Relaxed surfaces of ReSiCoAl (F-43m)

Miller indices refer to the conventional cell with roughly a = 5.8 Å. A slab's termination, or an adsorbate's site, needn't be the most stable one. Unless it was free, the lattice is the bulk crystal's, which may come from another functional.

A (110) slab with H2O added as an adsorbate (Al10Co10H2ORe10Si10), relaxed in RPBE with the first 24 atoms held:
43
Lattice="4.1593 5.8822 0 -4.1593 5.8822 0 0 0 22.8387" pbc="T T F"
Al -2.08 4.316 5.754
Al 2.08 4.316 5.754
Re 0 0.022 6.002
Re 0 5.904 6.002
Co 0 2.902 6.137
Si -2.08 7.335 6.094
Si 2.08 7.335 6.094
Co 0 8.784 6.137
Si 0 4.469 8.046
Si 0 10.351 8.046
Al 0 1.458 8.107
Re -2.08 2.992 8.087
Re 2.08 2.992 8.087
Co -2.08 5.881 8.104
Co 2.08 5.881 8.104
Al 0 7.34 8.107
Re 0 0.008 10.169
Co 0 2.945 10.169
Al -2.08 4.425 10.169
Al 2.08 4.425 10.169
Re 0 5.89 10.169
Si -2.08 7.399 10.169
Si 2.08 7.399 10.169
Co 0 8.827 10.169
Re -2.083 2.981 12.236
Re 2.084 2.985 12.236
Al 0 7.325 12.228
Al 0.001 1.451 12.265
Si 0 4.468 12.271
Co -2.112 5.87 12.263
Co 2.113 5.87 12.263
Si 0.001 10.341 12.335
Co 0.004 2.975 14.178
Si -2.07 7.348 14.22
Si 2.072 7.342 14.227
Co 0 8.741 14.2
Re -0.002 5.891 14.33
Re 0 0.048 14.422
Al -2.094 4.317 14.528
Al 2.096 4.321 14.543
O 0.036 0.351 16.798
H 0.002 1.326 16.831
H -3.204 6.012 17.036

A (110) slab with H2O added as an adsorbate (Al10Co10H2ORe10Si10), relaxed in RPBE with the first 24 atoms held:
43
Lattice="4.1593 5.8822 0 -4.1593 5.8822 0 0 0 22.8387" pbc="T T F"
Al -2.08 4.316 5.754
Al 2.08 4.316 5.754
Re 0 0.022 6.002
Re 0 5.904 6.002
Co 0 2.902 6.137
Si -2.08 7.335 6.094
Si 2.08 7.335 6.094
Co 0 8.784 6.137
Si 0 4.469 8.046
Si 0 10.351 8.046
Al 0 1.458 8.107
Re -2.08 2.992 8.087
Re 2.08 2.992 8.087
Co -2.08 5.881 8.104
Co 2.08 5.881 8.104
Al 0 7.34 8.107
Re 0 0.008 10.169
Co 0 2.945 10.169
Al -2.08 4.425 10.169
Al 2.08 4.425 10.169
Re 0 5.89 10.169
Si -2.08 7.399 10.169
Si 2.08 7.399 10.169
Co 0 8.827 10.169
Al -0.005 1.46 12.224
Re 2.086 3 12.238
Si 0.003 4.448 12.245
Co -2.074 5.917 12.17
Co 2.083 5.88 12.237
Al 0.017 7.342 12.224
Si 0.009 10.329 12.248
Re -2.073 3.006 12.356
Co 0.027 2.871 14.204
Co -0.021 8.736 14.208
Re -4.024 5.83 14.297
Re -0.144 5.825 14.3
Si 2.077 7.165 14.268
Si -2.082 7.404 14.252
Al 2.081 4.393 14.533
Al -2.088 4.108 14.969
O -2.054 3.488 17.01
H -1.263 2.911 17.06
H 1.344 8.761 17.098
